Relaxed structures: P42/nmc Nb4O5(101) on P6/mmm HfB2(11-20)

2 cells of Nb4O5(101) on 6 of HfB2(11-20), with [010] along [0001]; the film is strained by +4.6% and −0.7% in the plane and −1.5% along its normal. The learned potential PET-MAD placed the film on the substrate, for up to three pairs of terminations. DFT then relaxed up to 6 Å on each side of the interface, with the rest of the substrate held and the rest of the film rigid, and the same atoms of each slab alone.

The interface (96 B, 48 Hf, 48 Nb and 60 O atoms), relaxed in r2SCAN+rVV10:
252
Lattice="6.9507 0 0 0 16.2784 0 0 0 38.4" pbc="T T F"
Hf 0 2.712 7.392
Hf 3.476 2.712 7.392
Hf 0 8.139 7.392
Hf 3.476 8.139 7.392
Hf 0 13.565 7.392
Hf 3.476 13.565 7.392
B 1.737 0.867 7.473
B 5.213 0.867 7.473
B 1.74 4.552 7.469
B 5.215 4.552 7.469
B 1.737 6.293 7.473
B 5.213 6.293 7.473
B 1.74 9.978 7.469
B 5.215 9.978 7.469
B 1.737 11.72 7.473
B 5.213 11.72 7.473
B 1.74 15.404 7.469
B 5.215 15.404 7.469
Hf 0.001 -0.001 8.973
Hf 3.477 -0.001 8.973
B 1.738 1.81 8.98
B 5.213 1.81 8.98
B 1.739 3.615 8.982
B 5.215 3.615 8.982
Hf 0.001 5.426 8.973
Hf 3.477 5.426 8.973
B 1.738 7.236 8.98
B 5.213 7.236 8.98
B 1.739 9.041 8.982
B 5.215 9.041 8.982
Hf 0.001 10.852 8.973
Hf 3.477 10.852 8.973
B 1.738 12.662 8.98
B 5.213 12.662 8.98
B 1.739 14.467 8.982
B 5.215 14.467 8.982
Hf -0.001 2.714 10.54
Hf 3.475 2.714 10.54
Hf -0.001 8.14 10.54
Hf 3.475 8.14 10.54
Hf -0.001 13.567 10.54
Hf 3.475 13.567 10.54
B 1.739 0.905 10.56
B 5.214 0.905 10.56
B 1.739 4.521 10.56
B 5.215 4.521 10.56
B 1.739 6.332 10.56
B 5.214 6.332 10.56
B 1.739 9.947 10.56
B 5.215 9.947 10.56
B 1.739 11.758 10.56
B 5.214 11.758 10.56
B 1.739 15.373 10.56
B 5.215 15.373 10.56
Hf 0 0 12.115
Hf 3.475 0 12.115
B 1.738 1.809 12.115
B 5.213 1.809 12.115
B 1.738 3.617 12.115
B 5.213 3.617 12.115
Hf 0 5.426 12.115
Hf 3.475 5.426 12.115
B 1.738 7.235 12.115
B 5.213 7.235 12.115
B 1.738 9.043 12.115
B 5.213 9.043 12.115
Hf 0 10.852 12.115
Hf 3.475 10.852 12.115
B 1.738 12.661 12.115
B 5.213 12.661 12.115
B 1.738 14.47 12.115
B 5.213 14.47 12.115
Hf 3.476 2.715 13.639
Hf 6.95 2.715 13.639
B 1.738 0.9 13.659
B 5.213 0.9 13.652
B 1.738 4.531 13.665
B 5.213 4.533 13.668
B 1.738 6.336 13.676
B 5.213 6.338 13.674
Hf 0 8.146 13.678
Hf 3.475 8.146 13.679
B 1.738 9.953 13.698
B 5.213 9.954 13.699
B 1.738 11.755 13.713
B 5.213 11.753 13.709
Hf 0 13.558 13.702
Hf 3.476 13.558 13.702
B 1.738 15.364 13.682
B 5.213 15.364 13.683
B 1.738 1.812 15.192
B 5.213 1.81 15.162
B 1.738 3.63 15.204
B 5.213 3.629 15.21
Hf 0.001 5.434 15.226
Hf 3.474 5.434 15.227
B 1.738 7.231 15.249
B 5.213 7.234 15.237
Hf 0.013 16.274 15.211
Hf 3.463 16.274 15.211
B 1.738 9.042 15.262
B 5.213 9.049 15.263
Hf 0.004 10.849 15.291
Hf 3.471 10.849 15.291
B 1.737 12.661 15.313
B 5.213 12.653 15.305
B 1.738 14.468 15.298
B 5.213 14.459 15.285
B 5.214 0.908 16.672
Hf 0.008 2.754 16.741
Hf 3.468 2.754 16.741
B 1.739 0.918 16.768
B 1.737 4.534 16.791
B 5.213 4.538 16.811
B 1.737 6.285 16.828
B 5.213 6.305 16.819
Hf 3.478 8.108 16.837
Hf 6.947 8.108 16.837
B 5.214 15.381 16.819
B 1.737 9.926 16.882
B 5.213 9.949 16.872
B 1.738 11.747 16.927
B 5.213 11.744 16.917
Hf 0.02 13.57 16.918
Hf 3.456 13.569 16.917
B 1.738 15.418 16.873
B 5.213 1.887 18.024
B 1.738 1.934 18.149
Hf 3.514 0.198 18.332
Hf 6.917 0.201 18.337
B 1.737 3.58 18.267
B 5.213 3.609 18.293
B 5.212 7.219 18.322
B 1.736 7.177 18.357
B 1.737 8.9 18.359
B 5.213 8.976 18.353
B 5.212 12.665 18.424
B 5.212 14.452 18.419
Hf 3.478 5.357 18.461
Hf 6.945 5.357 18.461
Hf 0.063 10.78 18.532
Hf 3.411 10.78 18.534
B 1.738 12.667 18.491
B 1.737 14.546 18.54
O 5.211 15.397 19.532
Nb 0.105 7.907 20.049
Nb 5.208 2.094 20.107
Nb 3.36 7.904 20.051
O 3.488 1.17 20.421
O 6.928 1.167 20.423
O 3.569 5.774 20.525
O 6.85 5.775 20.524
O 0.378 9.972 20.601
O 3.09 9.965 20.603
Nb 5.209 10.04 20.56
O 6.783 13.533 20.68
O 3.638 13.552 20.701
O 5.207 7.953 20.807
Nb 0.401 15.36 20.807
Nb 3.048 15.373 20.801
Nb 1.736 12.8 20.924
Nb 5.209 4.525 21.358
Nb 1.733 5.207 21.441
Nb 5.211 12.59 21.475
O 0.255 3.933 22.216
O 3.21 3.932 22.217
O 3.471 8.012 22.314
O 6.944 8.013 22.313
O 0.363 11.986 22.344
O 3.093 11.98 22.343
O 3.744 16.19 22.499
O 6.664 16.189 22.499
Nb 3.826 1.974 22.607
Nb 6.587 1.974 22.605
Nb 3.616 10.039 22.697
Nb 6.796 10.041 22.695
Nb 1.732 7.232 23.082
Nb 1.729 15.57 23.23
O 5.199 13.414 23.317
O 1.729 1.379 23.363
O 5.207 5.35 23.351
O 1.731 9.54 23.366
Nb 5.207 7.596 23.62
Nb 5.204 15.707 23.856
Nb 0.322 4.826 24.162
Nb 3.14 4.826 24.162
Nb 0.372 12.957 24.215
Nb 3.088 12.956 24.215
O 3.703 2.852 24.516
O 6.71 2.852 24.515
O 0.205 6.91 24.49
O 3.258 6.909 24.491
O 0.202 15.013 24.518
O 3.257 15.013 24.519
O 3.724 10.999 24.552
O 6.688 10.999 24.551
Nb 1.731 2.292 25.338
Nb 1.731 10.431 25.338
Nb 5.206 1.591 25.351
Nb 5.206 9.73 25.351
O 0.238 1.038 26.16
O 3.221 1.036 26.16
O 3.679 5.115 26.185
O 6.728 5.118 26.183
O 0.238 9.178 26.16
O 3.221 9.176 26.16
O 3.679 13.254 26.185
O 6.728 13.257 26.183
Nb 3.824 7.221 26.465
Nb 6.586 7.223 26.464
Nb 3.824 15.36 26.465
Nb 6.586 15.362 26.464
Nb 1.73 4.455 26.888
Nb 1.73 12.595 26.888
O 1.729 6.741 27.262
O 1.729 14.88 27.262
O 5.205 2.46 27.373
O 5.205 10.6 27.373
Nb 5.205 4.683 27.556
Nb 5.205 12.822 27.556
Nb 0.294 1.921 28.097
Nb 3.164 1.918 28.098
Nb 0.294 10.06 28.097
Nb 3.164 10.057 28.098
O 0.199 4.038 28.31
O 3.259 4.036 28.313
O 0.199 12.177 28.31
O 3.259 12.175 28.313
O 3.72 8.085 28.417
O 6.687 8.085 28.414
O 3.72 16.224 28.417
O 6.687 16.224 28.414
Nb 1.731 7.451 29.121
Nb 1.731 15.59 29.121
Nb 5.206 6.768 29.188
Nb 5.206 14.908 29.188
O 0.23 6.335 30.092
O 3.229 6.339 30.091
O 0.23 14.474 30.092
O 3.229 14.478 30.091
O 3.621 2.305 30.159
O 6.788 2.309 30.159
Nb 3.761 4.445 30.169
Nb 6.652 4.443 30.171
O 3.621 10.444 30.159
O 6.788 10.448 30.159
Nb 3.761 12.585 30.169
Nb 6.652 12.583 30.171
Nb 1.728 2.008 30.542
Nb 1.728 10.147 30.542
O 1.73 3.976 30.956
O 1.73 12.115 30.956

The strained slab of P42/nmc Nb4O5(101) alone (48 Nb and 60 O atoms), relaxed in r2SCAN+rVV10:
108
Lattice="6.9507 0 0 0 16.2784 0 0 0 25.6" pbc="T T F"
O 4.121 8.44 6.754
O 5.147 16.203 7.408
Nb 4.969 9.864 7.882
Nb 5.183 1.826 7.994
Nb 3.178 7.67 8.275
O 6.846 9.59 8.25
O 0.09 1.57 8.441
O 6.787 5.688 8.401
Nb 0.456 7.596 8.387
O 6.728 13.78 8.43
Nb 0.319 15.687 8.355
Nb 3.144 15.698 8.356
O 3.33 1.601 8.473
O 3.743 5.737 8.488
O 3.674 13.791 8.462
O 3.154 9.809 8.629
Nb 5.247 4.678 9.286
Nb 1.752 5.138 9.344
Nb 5.198 12.697 9.329
Nb 1.722 13.282 9.315
O 0.234 3.856 10.094
O 3.247 3.866 10.11
O 0.197 11.97 10.066
O 3.241 12.019 10.136
O 3.631 7.903 10.228
O 6.732 7.91 10.223
O 3.653 16.046 10.224
O 6.722 16.042 10.216
Nb 6.564 10.004 10.409
Nb 3.771 1.885 10.492
Nb 6.612 1.875 10.477
Nb 3.772 10.023 10.521
Nb 1.707 15.375 10.943
Nb 1.71 7.235 10.969
O 1.721 1.353 11.177
O 5.197 5.194 11.229
O 1.724 9.476 11.223
O 5.191 13.386 11.174
Nb 5.186 7.496 11.638
Nb 5.19 15.626 11.653
Nb 0.347 4.742 12.037
Nb 3.1 4.741 12.041
Nb 0.348 12.86 12.045
Nb 3.071 12.885 12.054
O 6.701 10.902 12.349
O 0.183 14.969 12.344
O 3.239 14.977 12.347
O 3.696 2.781 12.392
O 6.695 2.778 12.378
O 0.189 6.838 12.358
O 3.248 6.833 12.352
O 3.699 10.939 12.412
Nb 5.193 1.518 13.196
Nb 1.718 2.22 13.183
Nb 5.193 9.658 13.196
Nb 1.718 10.359 13.183
O 0.225 0.966 14.005
O 3.208 0.964 14.005
O 3.666 5.043 14.03
O 6.715 5.046 14.028
O 0.225 9.105 14.005
O 3.208 9.103 14.005
O 3.666 13.182 14.03
O 6.715 13.185 14.028
Nb 3.811 7.149 14.31
Nb 6.573 7.151 14.309
Nb 3.811 15.288 14.31
Nb 6.573 15.29 14.309
Nb 1.717 4.383 14.733
Nb 1.717 12.522 14.733
O 1.716 6.669 15.107
O 1.716 14.808 15.107
O 5.192 2.388 15.218
O 5.192 10.527 15.218
Nb 5.192 4.611 15.401
Nb 5.192 12.75 15.401
Nb 0.281 1.849 15.942
Nb 3.152 1.846 15.943
Nb 0.281 9.988 15.942
Nb 3.152 9.985 15.943
O 0.186 3.966 16.155
O 3.246 3.964 16.158
O 0.186 12.105 16.155
O 3.246 12.103 16.158
O 3.707 8.012 16.262
O 6.674 8.013 16.259
O 3.707 16.151 16.262
O 6.674 16.152 16.259
Nb 5.193 6.696 17.033
Nb 1.718 7.379 16.966
Nb 5.193 14.835 17.033
Nb 1.718 15.518 16.966
O 0.217 6.263 17.937
O 3.216 6.267 17.936
O 0.217 14.402 17.937
O 3.216 14.406 17.936
O 3.608 2.233 18.004
O 6.775 2.237 18.004
Nb 3.748 4.373 18.015
Nb 6.639 4.371 18.016
O 3.608 10.372 18.004
O 6.775 10.376 18.004
Nb 3.748 12.512 18.015
Nb 6.639 12.51 18.016
Nb 1.716 1.936 18.387
Nb 1.716 10.075 18.387
O 1.717 3.903 18.801
O 1.717 12.043 18.801

The interface (96 B, 48 Hf, 48 Nb and 60 O atoms), relaxed in r2SCAN+rVV10:
252
Lattice="6.9507 0 0 0 16.2784 0 0 0 38.4" pbc="T T F"
B 1.737 0.867 7.537
B 5.213 0.867 7.537
Hf 0 2.712 7.456
Hf 3.476 2.712 7.456
B 1.74 4.552 7.533
B 5.215 4.552 7.533
B 1.737 6.293 7.537
B 5.213 6.293 7.537
Hf 0 8.139 7.456
Hf 3.476 8.139 7.456
B 1.74 9.978 7.533
B 5.215 9.978 7.533
B 1.737 11.72 7.537
B 5.213 11.72 7.537
Hf 0 13.565 7.456
Hf 3.476 13.565 7.456
B 1.74 15.404 7.533
B 5.215 15.404 7.533
Hf 0.001 -0.001 9.037
Hf 3.477 -0.001 9.037
B 1.738 1.81 9.044
B 5.213 1.81 9.044
B 1.739 3.615 9.046
B 5.215 3.615 9.046
Hf 0.001 5.426 9.037
Hf 3.477 5.426 9.037
B 1.738 7.236 9.044
B 5.213 7.236 9.044
B 1.739 9.041 9.046
B 5.215 9.041 9.046
Hf 0.001 10.852 9.037
Hf 3.477 10.852 9.037
B 1.738 12.662 9.044
B 5.213 12.662 9.044
B 1.739 14.467 9.046
B 5.215 14.467 9.046
B 1.739 0.905 10.624
B 5.214 0.905 10.624
Hf -0.001 2.714 10.604
Hf 3.475 2.714 10.604
B 1.739 4.521 10.624
B 5.215 4.521 10.624
B 1.739 6.332 10.624
B 5.214 6.332 10.624
Hf -0.001 8.14 10.604
Hf 3.475 8.14 10.604
B 1.739 9.947 10.624
B 5.215 9.947 10.624
B 1.739 11.758 10.624
B 5.214 11.758 10.624
Hf -0.001 13.567 10.604
Hf 3.475 13.567 10.604
B 1.739 15.373 10.624
B 5.215 15.373 10.624
Hf 0 0 12.179
Hf 3.475 0 12.179
B 1.738 1.809 12.179
B 5.213 1.809 12.179
B 1.738 3.617 12.179
B 5.213 3.617 12.179
Hf 0 5.426 12.179
Hf 3.475 5.426 12.179
B 1.738 7.235 12.179
B 5.213 7.235 12.179
B 1.738 9.043 12.179
B 5.213 9.043 12.179
Hf 0 10.852 12.179
Hf 3.475 10.852 12.179
B 1.738 12.661 12.179
B 5.213 12.661 12.179
B 1.738 14.47 12.179
B 5.213 14.47 12.179
Hf 0 8.134 13.739
Hf 3.476 8.134 13.74
B 1.738 9.941 13.734
B 5.213 9.943 13.738
B 1.738 11.755 13.712
B 5.213 11.755 13.722
Hf 0.001 13.571 13.71
Hf 3.474 13.571 13.71
B 5.213 15.383 13.739
B 1.738 0.911 13.766
B 5.213 0.908 13.765
Hf 3.478 2.714 13.755
Hf 6.948 2.714 13.755
B 1.738 4.522 13.752
B 5.213 4.52 13.758
B 1.738 6.329 13.756
B 5.213 6.33 13.751
B 1.738 15.384 13.755
B 1.738 12.649 15.236
Hf 3.482 0.004 15.328
Hf 6.944 0.004 15.328
B 1.738 3.631 15.315
B 5.213 3.633 15.342
Hf 3.479 5.438 15.323
Hf 6.947 5.438 15.323
B 1.738 7.237 15.328
B 5.213 7.236 15.315
B 1.738 9.032 15.316
B 5.213 9.036 15.324
Hf 3.48 10.84 15.271
Hf 6.946 10.84 15.271
B 5.213 12.657 15.262
B 1.738 14.473 15.305
B 5.213 14.477 15.277
B 1.738 1.816 15.357
B 5.213 1.814 15.367
B 1.738 11.715 16.732
B 1.738 4.576 16.843
B 5.213 11.744 16.82
Hf 0.002 13.557 16.834
Hf 3.473 13.557 16.834
B 5.213 4.547 16.938
B 1.738 6.345 16.923
B 5.213 6.336 16.912
Hf 0.004 8.161 16.924
Hf 3.471 8.161 16.924
B 1.738 9.95 16.881
B 5.213 9.964 16.9
B 1.738 15.354 16.931
B 5.213 15.382 16.88
B 1.738 0.888 16.982
B 5.213 0.88 16.997
Hf 3.497 2.723 16.969
Hf 6.929 2.724 16.969
B 1.737 12.624 18.111
B 1.738 3.689 18.238
B 5.213 7.322 18.33
B 5.213 12.727 18.25
B 5.213 14.353 18.274
B 5.213 3.622 18.402
B 1.737 7.293 18.424
Hf 3.503 10.9 18.401
Hf 6.923 10.899 18.401
B 1.738 1.827 18.492
B 1.738 9.036 18.5
B 1.737 14.327 18.453
Hf 3.478 16.13 18.518
Hf 6.948 16.13 18.518
B 5.213 1.835 18.622
B 5.213 9.045 18.578
Hf 3.509 5.565 18.678
Hf 6.917 5.565 18.678
Nb 1.737 12.402 20.172
Nb 1.737 3.519 20.3
O 3.683 6.857 20.487
O 6.741 6.857 20.487
O 0.13 11.289 20.486
O 3.344 11.289 20.485
Nb 3.645 8.995 20.619
Nb 6.78 8.995 20.62
O 3.644 15.59 20.581
O 6.781 15.591 20.581
O 3.598 3.204 20.81
O 6.827 3.204 20.81
Nb 3.836 1.243 21.18
Nb 6.587 1.244 21.179
Nb 1.737 6.343 21.225
Nb 1.737 14.727 21.398
O 1.737 8.631 21.563
O 1.737 0.74 21.794
Nb 5.212 6.798 21.948
Nb 5.212 14.962 21.928
O 5.212 12.798 22.079
O 5.212 4.702 22.261
Nb 0.188 12.172 22.492
Nb 3.286 12.172 22.493
Nb 0.186 4.187 22.588
Nb 3.288 4.187 22.588
O 3.723 10.114 22.578
O 6.701 10.115 22.577
O 0.272 6.269 22.799
O 3.202 6.269 22.8
O 0.231 14.367 22.759
O 3.243 14.366 22.759
O 3.703 2.216 23.044
O 6.722 2.216 23.043
Nb 5.212 9.024 23.514
Nb 1.737 9.674 23.53
Nb 5.212 0.902 23.674
Nb 1.737 1.632 23.744
O 0.218 8.536 24.412
O 3.256 8.537 24.413
O 0.234 0.346 24.457
O 3.24 0.346 24.458
O 3.701 12.556 24.47
O 6.723 12.557 24.47
O 3.688 4.48 24.554
O 6.736 4.481 24.553
Nb 3.805 6.566 24.785
Nb 6.619 6.565 24.785
Nb 3.802 14.662 24.767
Nb 6.622 14.662 24.767
Nb 1.737 11.922 25.173
Nb 1.737 3.836 25.311
O 1.738 5.998 25.509
O 1.738 14.137 25.509
O 5.214 1.865 25.599
O 5.214 10.004 25.599
Nb 5.212 4.034 25.876
Nb 5.212 12.173 25.876
Nb 0.33 1.322 26.333
Nb 3.142 1.319 26.337
Nb 0.33 9.461 26.333
Nb 3.142 9.458 26.337
O 0.221 3.407 26.638
O 3.252 3.404 26.64
O 0.221 11.546 26.638
O 3.252 11.543 26.64
O 3.713 7.487 26.677
O 6.712 7.484 26.676
O 3.713 15.626 26.677
O 6.712 15.624 26.676
Nb 5.212 6.22 27.436
Nb 5.212 14.359 27.436
Nb 1.739 6.932 27.472
Nb 1.739 15.071 27.472
O 0.213 5.654 28.218
O 3.259 5.65 28.22
O 0.213 13.793 28.218
O 3.259 13.79 28.22
O 3.74 1.605 28.322
O 6.683 1.608 28.317
O 3.74 9.744 28.322
O 6.683 9.747 28.317
Nb 3.669 3.685 28.683
Nb 6.755 3.684 28.681
Nb 3.669 11.824 28.683
Nb 6.755 11.823 28.681
O 1.739 3.128 29.139
O 1.739 11.267 29.139
Nb 1.735 0.983 29.17
Nb 1.735 9.122 29.17
O 5.21 7.014 29.605
O 5.21 15.153 29.605
Nb 5.213 1.274 29.715
Nb 5.213 9.413 29.715
Nb 0.319 6.691 29.992
Nb 3.147 6.689 29.997
Nb 0.319 14.83 29.992
Nb 3.147 14.829 29.997
O 0.153 0.457 30.479
O 3.311 0.454 30.482
O 0.153 8.596 30.479
O 3.311 8.593 30.482
O 3.607 4.681 30.601
O 6.82 4.678 30.595
O 3.607 12.82 30.601
O 6.82 12.818 30.595
Nb 5.214 3.688 30.97
Nb 5.214 11.827 30.97

The strained slab of P42/nmc Nb4O5(101) alone (48 Nb and 60 O atoms), relaxed in r2SCAN+rVV10:
108
Lattice="6.9507 0 0 0 16.2784 0 0 0 24" pbc="T T F"
Nb 1.732 4.166 6.624
Nb 1.732 12.305 6.624
O 0.112 3.164 6.963
O 3.352 3.164 6.963
O 0.112 11.303 6.963
O 3.352 11.303 6.963
O 3.6 7.382 7.084
O 6.815 7.382 7.085
O 3.6 15.521 7.084
O 6.815 15.521 7.085
Nb 3.857 1.185 7.547
Nb 6.557 1.185 7.547
Nb 3.857 9.324 7.548
Nb 6.558 9.324 7.548
Nb 1.732 6.621 7.883
Nb 1.732 14.761 7.883
O 1.733 0.728 8.13
O 1.733 8.867 8.13
Nb 5.207 6.89 8.324
Nb 5.207 15.029 8.324
O 5.207 4.711 8.485
O 5.207 12.85 8.485
Nb 0.178 4.145 8.896
Nb 3.285 4.145 8.896
Nb 0.178 12.284 8.896
Nb 3.286 12.284 8.896
O 3.674 2.188 9.339
O 6.741 2.188 9.338
O 0.286 6.222 9.262
O 3.178 6.222 9.262
O 3.674 10.327 9.339
O 6.741 10.327 9.338
O 0.286 14.361 9.262
O 3.178 14.361 9.262
Nb 5.207 0.915 10.059
Nb 5.207 9.054 10.059
Nb 1.732 1.58 10.153
Nb 1.732 9.72 10.153
O 0.213 0.359 10.885
O 3.251 0.36 10.886
O 3.688 4.436 10.919
O 6.727 4.436 10.919
O 0.213 8.498 10.885
O 3.251 8.499 10.886
O 3.688 12.575 10.919
O 6.727 12.575 10.919
Nb 3.801 6.528 11.235
Nb 6.613 6.528 11.235
Nb 3.801 14.667 11.235
Nb 6.613 14.667 11.235
Nb 1.732 3.79 11.677
Nb 1.732 11.929 11.677
O 1.733 6.002 11.95
O 1.733 14.141 11.95
O 5.209 1.869 12.04
O 5.209 10.008 12.04
Nb 5.207 4.038 12.317
Nb 5.207 12.177 12.317
Nb 0.325 1.326 12.775
Nb 3.137 1.323 12.778
Nb 0.325 9.465 12.775
Nb 3.137 9.462 12.778
O 0.216 3.411 13.08
O 3.247 3.407 13.082
O 3.708 7.491 13.118
O 6.707 7.488 13.117
O 0.216 11.55 13.08
O 3.247 11.547 13.082
O 3.708 15.63 13.118
O 6.707 15.628 13.117
Nb 5.207 6.224 13.877
Nb 1.734 6.936 13.913
Nb 5.207 14.363 13.877
Nb 1.734 15.075 13.913
O 0.208 5.657 14.659
O 3.254 5.654 14.661
O 0.208 13.797 14.659
O 3.254 13.794 14.661
O 3.735 1.609 14.763
O 6.678 1.612 14.759
O 3.735 9.748 14.763
O 6.678 9.751 14.759
Nb 3.664 3.689 15.124
Nb 6.75 3.688 15.122
Nb 3.664 11.828 15.124
Nb 6.75 11.827 15.122
Nb 1.731 0.987 15.611
O 1.734 3.132 15.58
Nb 1.731 9.126 15.611
O 1.734 11.271 15.58
O 5.205 7.018 16.046
O 5.205 15.157 16.046
Nb 5.208 1.278 16.156
Nb 5.208 9.417 16.156
Nb 0.314 6.695 16.434
Nb 3.142 6.693 16.439
Nb 0.314 14.834 16.434
Nb 3.142 14.833 16.439
O 0.148 0.461 16.921
O 3.306 0.458 16.923
O 0.148 8.6 16.921
O 3.306 8.598 16.923
O 3.602 4.685 17.042
O 6.815 4.682 17.037
O 3.602 12.824 17.042
O 6.815 12.822 17.037
Nb 5.209 3.692 17.411
Nb 5.209 11.831 17.411
